Relaxed structures: Ba0.5Sr0.5HfO3/SrSn0.25Ti0.75O3 on SrSnO3(001)

Each layer is strained to the substrate's lattice, and an alloy is one ordered cell. In a superlattice, the layers' middles were held while the interfaces relaxed.

Bulk SrSn0.25Ti0.75O3, strained in its (001) plane, started from a⁻a⁻c⁻ tilts (SrSn0.25Ti0.75O3), relaxed in r2SCAN:
{"group": "P-1", "cell": {"a": 5.723, "b": 5.723, "c": 7.749, "alpha": 90.0, "beta": 90.03, "gamma": 90.0}, "sites": [["O", "2i", 0.0461, 0.0001, 0.7427], ["O", "2i", 0.25, 0.2504, 0.4794], ["O", "2i", 0.2502, 0.7499, 0.4794], ["O", "2i", 0.2558, 0.7441, 0.0234], ["O", "2i", 0.2559, 0.2557, 0.0235], ["O", "2i", 0.4591, 0.5, 0.7483], ["Sn", "1a", 0, 0, 0], ["Sr", "2i", 0.0003, 0.5, 0.2549], ["Sr", "2i", 0.4993, 0.0001, 0.255], ["Ti", "1b", 0, 0, 0.5], ["Ti", "1e", 0.5, 0.5, 0], ["Ti", "1h", 0.5, 0.5, 0.5]]}

A superlattice of the two layers (5 Ba, 11 Hf, 72 O, 3 Sn, 19 Sr and 10 Ti atoms), relaxed in r2SCAN:
120
Lattice="5.723 0 0 0 5.723 0 0.0112 0 48.3388" pbc="T T T"
Ti 2.889 2.837 0.045
O 4.307 4.217 0.131
Hf 0.017 5.7 0.063
O 4.272 1.475 0.162
Ba 2.876 0.001 2.053
Sr 0.016 2.862 2.072
O 2.738 2.876 2.057
O 0.086 5.692 2.123
O 4.554 1.691 4.132
O 1.669 1.183 4.222
Hf 2.85 2.857 4.18
O 4.057 4.516 4.165
Hf 0.005 5.716 4.217
O 1.146 4.004 4.258
O 5.701 0.021 6.313
Sr 5.704 2.844 6.307
O 2.899 2.852 6.3
Ba 2.862 5.713 6.304
Hf 5.723 0 8.419
O 4.059 1.197 8.419
O 1.158 1.703 8.419
Hf 2.862 2.861 8.419
O 4.565 4.02 8.419
O 1.664 4.526 8.419
Ba 2.862 0 10.524
O 5.723 0 10.524
O 2.862 2.861 10.524
Sr 5.723 2.861 10.524
Hf 5.723 0 12.629
O 1.664 1.197 12.629
O 4.565 1.703 12.629
Hf 2.861 2.861 12.629
O 1.158 4.02 12.629
O 4.059 4.526 12.629
Ba 2.861 0 14.734
O 5.723 0 14.734
O 2.861 2.861 14.734
Sr 5.723 2.861 14.734
Hf 0.004 0.004 16.835
O 1.152 1.708 16.816
Hf 2.854 2.867 16.844
O 1.665 4.533 16.815
O 4.064 1.209 16.867
O 4.554 4.03 16.855
Sr 0.028 2.896 18.92
O 2.759 2.871 18.95
O 0.058 5.684 18.942
Ba 2.865 0.014 18.962
O 4.598 1.738 20.893
Hf 5.721 0.01 21.034
O 4.022 4.568 21.048
Hf 2.877 2.862 21.064
O 1.159 4.019 21.127
O 1.704 1.164 21.192
O 5.51 0.056 23.088
O 3.063 2.828 23.143
Sr 5.704 2.855 23.127
Sr 2.886 5.715 23.164
O 1.357 1.574 24.943
O 1.571 4.365 24.913
Ti 2.852 2.826 25.09
Sn 5.726 5.705 25.085
O 4.374 4.147 25.234
O 4.144 1.348 25.264
O 2.636 2.925 27.041
O 0.261 0.066 27.083
Sr 5.727 2.75 27.054
Sr 2.86 5.592 27.057
O 4.249 1.46 28.801
O 4.339 4.315 28.802
Ti 2.866 2.686 28.966
Ti 5.725 5.542 28.965
O 1.469 1.473 29.128
O 1.401 4.33 29.133
O 5.455 0.061 30.845
Sr 5.721 2.782 30.882
O 3.105 2.907 30.893
Sr 2.867 5.644 30.883
O 1.466 1.466 32.653
O 1.471 4.262 32.663
Sn 5.727 0 32.84
Ti 2.866 2.861 32.84
O 4.261 1.461 33.017
O 4.266 4.257 33.027
O 0.27 0.008 34.833
Sr 2.87 0 34.816
O 2.632 2.855 34.791
Sr 5.727 2.86 34.816
O 4.298 1.433 36.559
O 4.297 4.291 36.55
Ti 5.729 0 36.715
Ti 2.868 2.861 36.715
O 1.438 1.432 36.879
O 1.437 4.29 36.87
Sr 2.865 0 38.613
Sr 0.008 2.863 38.613
O 3.103 2.868 38.639
O 5.465 5.715 38.596
O 1.385 1.547 40.414
O 1.562 4.344 40.427
Ti 2.87 2.832 40.6
Sn 5.731 5.702 40.598
O 4.171 1.364 40.766
O 4.363 4.159 40.784
O 0.266 0.074 42.595
Sr 0.011 2.749 42.565
O 2.642 2.9 42.55
Sr 2.87 5.595 42.559
O 4.266 1.468 44.336
O 4.333 4.327 44.346
Ti 2.865 2.676 44.486
Ti 0.017 5.541 44.485
O 1.484 1.451 44.638
O 1.403 4.309 44.639
O 5.524 0.073 46.364
Sr 5.726 2.766 46.413
O 3.065 2.886 46.424
Sr 2.898 5.612 46.383
O 1.474 1.489 48.287
O 1.511 4.276 48.259
